Relaxed structures from a DFT study of an N vacancy near the interface of Si3N4 on the polar faces of Al0.25Ga0.75N

They can include metastable forms and reference structures, such as a clean host or a free molecule. Learned potentials proposed many of the starting structures, and made any amorphous part.

A periodic cell (Al20Ga55H21N145Si50, charge -1), relaxed in HSE06:
291
Lattice="11.4786 0 0 -0.4415 11.4701 0 -0.3003 -0.2072 23.7841" pbc="T T T"
H 7.48 10.099 0.031
N 10.175 1.173 0.47
N 9.116 4.352 0.7
N 4.254 11.035 0.715
N 6.956 1.939 0.793
N 3.804 2.688 0.818
N 0.716 3.48 0.844
N 6.05 4.998 0.774
N -0.072 6.5 0.756
N 5.213 8.008 0.92
N 2.064 8.835 0.876
N 10.528 9.624 0.876
N 1.603 0.368 0.968
N 3.054 5.775 1.021
N 8.265 7.33 0.981
N 7.464 10.366 1.008
Ga 8.709 2.452 1.232
Al 0.382 1.644 1.346
Al 9.24 10.933 1.33
Ga 6.51 0.21 1.35
Ga 3.334 0.859 1.409
Ga 5.656 3.155 1.387
Ga 1.718 7.003 1.422
Ga 10.1 7.807 1.417
Al 0.81 10.135 1.434
Ga 2.538 4.054 1.464
Ga 10.89 4.778 1.469
Ga 7.796 5.528 1.466
Al 4.725 6.238 1.467
Ga 3.839 9.284 1.45
Ga 6.948 8.592 1.571
N 6.507 0.163 3.327
N 0.339 1.724 3.274
N 8.766 2.478 3.253
N 9.212 10.912 3.25
N 3.478 0.924 3.365
N 5.641 3.291 3.352
N 2.551 4.014 3.418
N 10.93 4.784 3.376
N 7.802 5.511 3.392
N 4.808 6.3 3.388
N 1.704 7.075 3.424
N 10.069 7.814 3.365
N 3.872 9.29 3.398
N 0.838 10.047 3.35
N 6.921 8.584 3.477
Ga 1.671 0.417 3.902
Ga 10.08 1.216 3.941
Ga 6.974 1.969 3.901
Al 3.02 5.794 3.918
Ga 3.886 2.72 3.979
Ga 0.785 3.478 3.985
Ga 9.167 4.242 3.977
Al 6.066 5.024 3.98
Ga -0.062 6.564 4.015
Ga 8.298 7.309 4.002
Al 5.186 8.055 4.013
Al 2.12 8.824 3.997
Ga 10.527 9.624 3.951
Ga 7.433 10.41 3.959
Ga 4.33 11.107 4.005
N 1.688 0.443 5.885
N 10.089 1.21 5.897
N 6.978 1.933 5.886
N 3.89 2.727 5.925
N 0.768 3.519 5.938
N 9.234 4.276 5.924
N 6.097 5.02 5.866
N 2.993 5.817 5.853
N 8.318 7.339 5.936
N 5.179 8.11 5.895
N 2.158 8.836 5.902
N 10.525 9.636 5.9
N 7.413 10.439 5.917
N -0.045 6.535 5.966
N 4.364 11.109 5.967
Al 6.54 0.194 6.52
Ga 3.449 0.941 6.547
Ga 8.749 2.475 6.513
Ga 5.664 3.234 6.523
Ga 2.565 4.029 6.518
Al 10.973 4.778 6.529
Ga 7.86 5.537 6.508
Ga 4.765 6.3 6.51
Al 1.715 7.074 6.481
Ga 10.102 7.855 6.536
Ga 6.964 8.63 6.501
Al 3.888 9.35 6.516
Ga 0.826 10.131 6.541
Ga 9.2 10.902 6.542
Ga 0.379 1.715 6.556
N 6.542 0.21 8.428
N 10.994 4.781 8.425
N 7.83 5.546 8.442
N 1.731 7.087 8.372
N 6.952 8.623 8.447
N 3.931 9.324 8.407
N 3.429 0.989 8.51
N 0.419 1.692 8.525
N 8.76 2.495 8.455
N 5.64 3.276 8.483
N 2.618 3.998 8.479
N 4.835 6.309 8.47
N 10.108 7.904 8.477
N 0.85 10.184 8.514
N 9.213 10.911 8.494
Ga 9.203 4.304 9.031
Al 6.112 5.026 9.05
Ga -0.033 6.598 9.016
Ga 8.318 7.354 9.015
Al 5.233 8.084 9.02
Ga 10.091 1.232 9.105
Ga 6.988 1.992 9.088
Al 3.908 2.746 9.084
Ga 0.849 3.509 9.122
Ga 3.03 5.81 9.073
Ga 2.161 8.851 9.091
Ga 7.431 10.405 9.082
Ga 4.319 11.129 9.054
Al 1.724 0.448 9.153
Ga 10.563 9.689 9.181
N 6.144 5.004 10.944
N -0.001 6.651 10.939
N 8.361 7.385 10.923
N 5.24 8.091 10.905
N 10.08 1.309 11.046
N 3.926 2.759 10.975
N 9.213 4.326 10.955
N 2.985 5.852 11.016
N 7.449 10.42 11.047
N 4.288 11.055 10.994
N 1.701 0.461 11.068
N 7.06 1.987 11.056
N 0.837 3.504 11.119
N 2.2 8.814 11.053
N 10.57 9.763 11.197
Ga 10.99 4.878 11.524
Ga 4.8 6.283 11.546
Ga 6.484 0.177 11.589
Al 0.369 1.715 11.632
Al 8.804 2.595 11.581
Ga 5.685 3.23 11.614
Ga 7.877 5.629 11.59
Ga 10.116 7.908 11.598
Ga 7.01 8.604 11.564
Al 3.951 9.273 11.574
Ga 3.489 0.969 11.691
Ga 2.635 4.059 11.74
Al 1.69 7.083 11.651
Ga 0.959 10.127 11.834
Ga 9.151 11.042 11.752
H 0.241 1.504 13.206
H 3.711 1.125 13.265
N 6.135 0.057 13.425
N 8.968 2.988 13.385
N 10.834 5.241 13.448
N 5.045 6.139 13.44
N 8.111 5.798 13.504
N 1.425 7.201 13.516
N 10.023 7.846 13.495
N 7.027 8.305 13.456
N 4.098 8.73 13.516
N 3.023 4.277 13.591
N 5.623 3.157 13.704
N 9.063 0.048 13.799
N 1.587 9.884 13.757
H 6.598 3.402 13.903
H 0.019 4.573 13.875
Si 9.196 4.604 13.936
H 4.309 9.664 13.902
Si 8.438 7.436 14.027
Si 5.529 7.647 14.028
Si -0.171 6.885 14.109
Si 4.608 4.671 14.185
H 0.468 2.672 14.288
Si 2.415 8.406 14.259
H 9.358 11.027 14.358
Si 5.652 1.388 14.456
Si 7.003 11.232 14.481
Si 8.885 1.772 14.572
N 0.598 3.433 14.961
Si 2.231 3.916 15.043
Si 0.907 10.686 15.037
N 7.305 1.425 15.147
N 1.542 0.885 15.318
N 10.695 10.707 15.523
N 9.273 4.38 15.606
N 3.422 2.771 15.655
N 5.738 7.695 15.737
N 4.696 0.515 15.756
N 10.148 1.912 15.755
N 8.528 7.859 15.751
N 6.657 10.217 15.78
N 4.771 4.856 15.912
N -0.303 6.866 15.867
N 2.858 8.135 15.933
Si 10.695 3.531 16.03
Si -0.065 0.868 16.119
Si 3.038 1.228 16.119
N 2.042 5.296 16.091
H 9.092 5.179 16.193
Si 7.091 8.622 16.293
N 1.347 10.145 16.644
Si 4.411 7.983 16.709
Si 4.557 3.378 16.813
Si 9.899 7.623 16.791
Si 5.33 10.923 16.755
H 6.458 2.122 16.913
Si 3.484 5.431 16.98
Si 0.667 5.835 16.966
Si -0.287 10.267 17.143
Si 2.572 9.276 17.306
N 4.302 9.634 17.323
N -0.29 4.304 17.451
N 5.715 2.41 17.552
N 2.572 1.455 17.749
H 7.059 6.155 17.664
N -0.097 0.382 17.837
N 10.436 8.954 17.82
N 4.06 6.751 17.887
N 6.87 0.18 18.016
N 3.502 4.061 18.005
N 7.126 8.82 18.003
N 9.621 6.555 18.085
H 2.06 0.706 18.188
Si 8.105 6.103 18.706
Si 7.39 10.423 18.724
H 8.754 2.319 18.784
Si 2.665 2.82 18.785
N 9.755 2.338 18.938
Si 10.165 4.039 18.893
N 2.049 8.847 18.918
Si 5.91 1.349 18.984
Si 1.438 7.172 18.989
Si 10.399 0.772 19.243
N 8.433 4.522 19.254
N 8.998 10.761 19.306
Si 10.746 6.786 19.48
Si 10.115 9.382 19.506
Si 4.201 6.379 19.627
Si 6.52 8.167 19.555
N 4.996 -0.004 19.761
N 3.838 2.331 19.926
N 1.33 3.137 19.865
N -0.428 5.15 19.899
N 5.361 4.986 20.021
N 2.418 6.003 19.954
N 7.501 6.906 20.126
N 4.891 7.995 20.05
N 6.41 2.577 20.181
N 6.662 9.8 20.155
N 2.133 0.347 20.289
Si 7.1 4.164 20.279
N 9.818 7.946 20.325
Si 1.717 10.029 20.293
N 0.008 9.945 20.358
Si 1.151 4.811 20.542
Si 3.757 0.758 20.597
Si 4.888 3.422 20.587
Si 4.783 9.792 20.586
Si 1.138 1.647 20.88
H -0.302 10.746 20.917
N 10.996 0.973 20.982
Si 8.631 7.432 21.422
N 3.133 9.911 21.376
H -0.003 8.425 21.837
Si 7.197 10.134 21.784
N 8.351 0.313 21.997
N 7.299 4.354 22.038
N 0.532 7.644 22.181
N 5.478 10.194 22.203
N 4.02 0.945 22.29
H 7.555 0.88 22.306
N 4.477 3.651 22.251
N 0.72 4.909 22.254
N 9.46 6.046 22.299
N 8.047 8.763 22.284
Si 9.803 1.271 22.36
N 1.645 2.327 22.392
N 10.076 3.053 22.385
H 5.407 6.147 22.428
Si 8.907 4.414 22.712
Si -0.268 6.325 22.721
Si 3.986 10.822 22.739
Si 5.723 4.754 22.8
Si 3.39 2.415 22.876
Si 0.342 3.391 22.896
H 1.652 8.488 23.633
H 10.236 9.349 23.639
H 4.963 7.835 23.685
H 7.927 7.28 23.756

A periodic cell (Al20Ga55H21N146Si50), relaxed in r2SCAN:
292
Lattice="11.4786 0 0 -0.4415 11.4701 0 -0.3003 -0.2072 23.7841" pbc="T T T"
H 7.231 10.324 0.004
N 10.158 1.197 0.472
N 0 6.637 0.544
N 9.14 4.404 0.668
N 6.95 1.978 0.781
N 3.782 2.704 0.845
N 0.71 3.511 0.836
N 6.046 5.025 0.799
N 2.091 8.896 0.832
N 10.526 9.679 0.811
N 4.272 11.075 0.768
N 1.599 0.415 0.926
N 8.269 7.366 0.902
N 5.208 8.038 0.907
N 3.064 5.804 0.954
N 7.434 10.418 0.989
Ga 8.702 2.499 1.236
Ga 10.101 7.859 1.329
Al 9.214 10.965 1.305
Ga 6.503 0.273 1.418
Ga 3.323 0.883 1.436
Al 0.368 1.672 1.353
Ga 5.647 3.182 1.402
Ga 10.911 4.867 1.394
Ga 7.803 5.567 1.44
Ga 1.755 7.049 1.375
Al 0.804 10.186 1.4
Ga 2.539 4.096 1.459
Al 4.726 6.269 1.461
Ga 6.954 8.628 1.529
Ga 3.869 9.328 1.487
N 8.762 2.513 3.245
N 9.198 10.934 3.222
N 0.33 1.75 3.266
N 10.937 4.843 3.305
N 10.073 7.841 3.286
N 0.833 10.075 3.312
N 6.5 0.202 3.365
N 3.461 0.947 3.38
N 5.632 3.315 3.358
N 2.546 4.053 3.404
N 7.799 5.545 3.364
N 4.795 6.327 3.377
N 1.706 7.111 3.37
N 6.921 8.609 3.438
N 3.87 9.317 3.413
Ga 1.656 0.441 3.918
Ga 10.069 1.238 3.935
Ga 6.971 2.009 3.927
Ga 9.175 4.284 3.947
Al 3.014 5.826 3.922
Ga 10.52 9.647 3.922
Ga 3.873 2.748 3.985
Ga 0.776 3.514 3.962
Al 6.061 5.053 3.969
Ga -0.062 6.607 3.986
Ga 8.304 7.34 3.971
Al 5.19 8.077 4.009
Al 2.11 8.855 3.99
Ga 7.429 10.429 3.962
Ga 4.318 11.139 4.029
N 2.979 5.841 5.846
N 1.673 0.457 5.888
N 10.077 1.225 5.886
N 6.97 1.954 5.897
N 3.876 2.747 5.926
N 0.754 3.541 5.916
N 9.234 4.297 5.896
N 6.088 5.04 5.854
N -0.051 6.556 5.936
N 8.315 7.358 5.906
N 5.173 8.128 5.888
N 2.145 8.851 5.891
N 10.516 9.649 5.873
N 7.403 10.452 5.913
N 4.351 11.126 5.979
Al 6.53 0.21 6.527
Ga 8.744 2.497 6.508
Ga 5.652 3.256 6.529
Ga 2.55 4.048 6.519
Al 10.964 4.799 6.519
Ga 7.855 5.554 6.493
Ga 4.757 6.317 6.512
Al 1.703 7.094 6.485
Ga 10.093 7.872 6.526
Ga 6.959 8.641 6.501
Al 3.876 9.364 6.519
Ga 0.812 10.142 6.543
Ga 9.192 10.914 6.537
Ga 3.436 0.959 6.558
Ga 0.365 1.735 6.553
N 6.527 0.214 8.43
N 8.748 2.501 8.449
N 10.981 4.788 8.414
N 7.817 5.551 8.428
N 1.716 7.095 8.373
N 6.936 8.624 8.445
N 3.913 9.327 8.408
N 3.413 0.996 8.518
N 0.406 1.698 8.523
N 5.624 3.281 8.486
N 2.602 4.004 8.479
N 4.82 6.313 8.47
N 10.093 7.909 8.467
N 0.834 10.188 8.513
N 9.201 10.915 8.488
Ga 9.189 4.309 9.027
Al 6.099 5.03 9.048
Ga -0.049 6.602 9.018
Ga 8.304 7.355 9.013
Al 5.213 8.088 9.025
Ga 10.077 1.235 9.108
Ga 6.975 1.996 9.09
Al 3.892 2.751 9.093
Ga 0.833 3.514 9.128
Ga 3.014 5.814 9.081
Ga 2.144 8.856 9.104
Ga 7.418 10.407 9.082
Ga 4.302 11.132 9.063
Al 1.708 0.45 9.159
Ga 10.548 9.692 9.182
N 9.191 4.312 10.949
N 6.127 4.998 10.943
N -0.019 6.645 10.938
N 8.337 7.374 10.922
N 5.209 8.086 10.91
N 3.906 2.756 10.988
N 2.966 5.844 11.027
N 7.429 10.411 11.044
N 4.264 11.049 11.005
N 1.683 0.449 11.078
N 10.065 1.299 11.052
N 7.043 1.98 11.061
N 0.821 3.494 11.13
N 2.177 8.807 11.07
N 10.553 9.755 11.2
Ga 10.966 4.868 11.515
Ga 6.465 0.169 11.592
Al 0.353 1.701 11.644
Al 8.787 2.583 11.589
Ga 5.669 3.223 11.62
Ga 7.86 5.613 11.594
Ga 4.783 6.273 11.553
Ga 10.092 7.901 11.591
Ga 6.981 8.596 11.558
Al 3.926 9.268 11.597
Ga 3.469 0.965 11.707
Al 1.669 7.072 11.662
Ga 2.618 4.055 11.763
Ga 9.13 11.027 11.754
Ga 0.94 10.117 11.856
H 0.238 1.476 13.218
H 3.677 1.113 13.278
N 6.113 0.03 13.428
N 8.95 2.96 13.399
N 10.799 5.217 13.432
N 5.03 6.12 13.45
N 6.984 8.292 13.447
N 8.079 5.765 13.514
N 1.399 7.157 13.532
N 9.987 7.828 13.483
N 4.061 8.701 13.546
N 3.021 4.268 13.62
N 5.614 3.139 13.721
N 9.037 0.005 13.803
H 0.002 4.554 13.843
N 1.575 9.833 13.802
H 6.594 3.38 13.913
H 4.261 9.636 13.94
Si 9.172 4.579 13.958
Si 8.394 7.417 14.002
Si 5.493 7.632 14.039
Si -0.213 6.854 14.091
H 0.511 2.654 14.205
Si 4.609 4.656 14.201
Si 2.386 8.349 14.303
H 9.338 10.973 14.347
Si 5.646 1.359 14.463
Si 6.976 11.19 14.49
Si 8.869 1.732 14.578
N 0.608 3.403 14.904
Si 2.219 3.918 15.066
Si 0.896 10.594 15.101
N 7.292 1.39 15.164
N 1.534 0.794 15.38
N 10.668 10.636 15.514
N 9.311 4.339 15.623
N 10.157 1.85 15.747
N 3.38 2.741 15.694
N 8.46 7.844 15.707
N 4.672 0.474 15.767
N -0.365 6.803 15.844
N 5.68 7.668 15.75
N 6.596 10.182 15.791
N 4.766 4.818 15.942
Si 10.72 3.46 15.984
N 2.812 8.072 15.995
Si -0.09 0.784 16.133
Si 3.035 1.179 16.122
N 2.046 5.328 16.139
H 9.114 5.067 16.3
Si 7.038 8.585 16.293
Si 9.784 7.528 16.746
Si 4.369 7.946 16.748
N 1.263 10.004 16.742
Si 4.546 3.336 16.832
Si 5.272 10.872 16.78
Si 0.612 5.82 16.928
H 6.444 2.096 16.968
Si 3.494 5.404 17.018
Si -0.391 10.16 17.132
N -0.102 4.196 17.366
Si 2.502 9.172 17.442
N 4.237 9.591 17.393
N 5.683 2.366 17.599
H 6.801 6.076 17.689
N 2.606 1.349 17.784
N 10.261 8.886 17.771
N -0.149 0.277 17.855
N 9.375 6.33 17.899
N 6.842 0.128 18.039
N 3.464 4.007 18.027
N 4.045 6.71 17.95
N 7.068 8.774 18
H 2.076 0.594 18.198
N 0.603 6.767 18.394
Si 7.899 5.856 18.658
Si 7.351 10.357 18.726
Si 2.632 2.744 18.752
N 9.911 2.294 18.916
H 8.976 2.743 18.926
Si 11.024 3.59 18.92
Si 5.92 1.285 19.018
Si 10.337 0.666 19.247
N 8.172 4.334 19.247
Si 10.543 6.431 19.151
N 2.092 8.853 19.181
N 8.957 10.658 19.343
Si 10.087 9.252 19.476
Si 6.492 8.116 19.554
N 1.118 3.038 19.718
Si 4.253 6.311 19.688
N 4.928 -0.005 19.798
Si 1.555 7.289 19.772
N -0.425 4.98 19.91
N 3.568 2.393 20.109
N 5.296 4.934 20.083
N 7.48 6.856 20.079
N 9.902 7.705 20.12
N 4.874 7.945 20.117
N 2.543 5.893 20.154
N 6.601 9.763 20.158
N 6.228 2.488 20.273
Si 6.982 4.067 20.324
N 2.096 0.3 20.357
N -0.058 9.855 20.44
Si 1.689 10.046 20.433
Si 4.763 3.403 20.648
Si 1.195 4.766 20.574
Si 4.76 9.751 20.643
Si 3.716 0.777 20.654
Si 1.067 1.531 20.937
N 10.943 0.884 21.022
H -0.436 10.654 20.967
Si 8.677 7.353 21.274
N 0.68 7.373 21.424
H 0.116 8.222 21.365
N 3.115 9.881 21.519
Si 7.243 10.09 21.752
N 8.329 0.29 21.999
N 7.266 4.32 22.075
N 8.217 8.751 22.125
N 0.773 4.846 22.249
N 9.525 6.008 22.189
N 5.507 10.159 22.25
H 7.52 0.822 22.341
N 4.015 0.942 22.335
N 4.434 3.668 22.318
Si 9.769 1.246 22.381
N 1.617 2.319 22.357
N 10.072 3.032 22.367
H 5.403 6.151 22.442
Si -0.203 6.254 22.516
Si 8.9 4.399 22.666
Si 5.706 4.758 22.833
Si 4.021 10.829 22.802
Si 3.378 2.414 22.91
Si 0.315 3.348 22.898
H 1.867 8.663 23.595
H 10.167 9.444 23.57
H 7.919 7.307 23.673
H 4.933 7.876 23.669
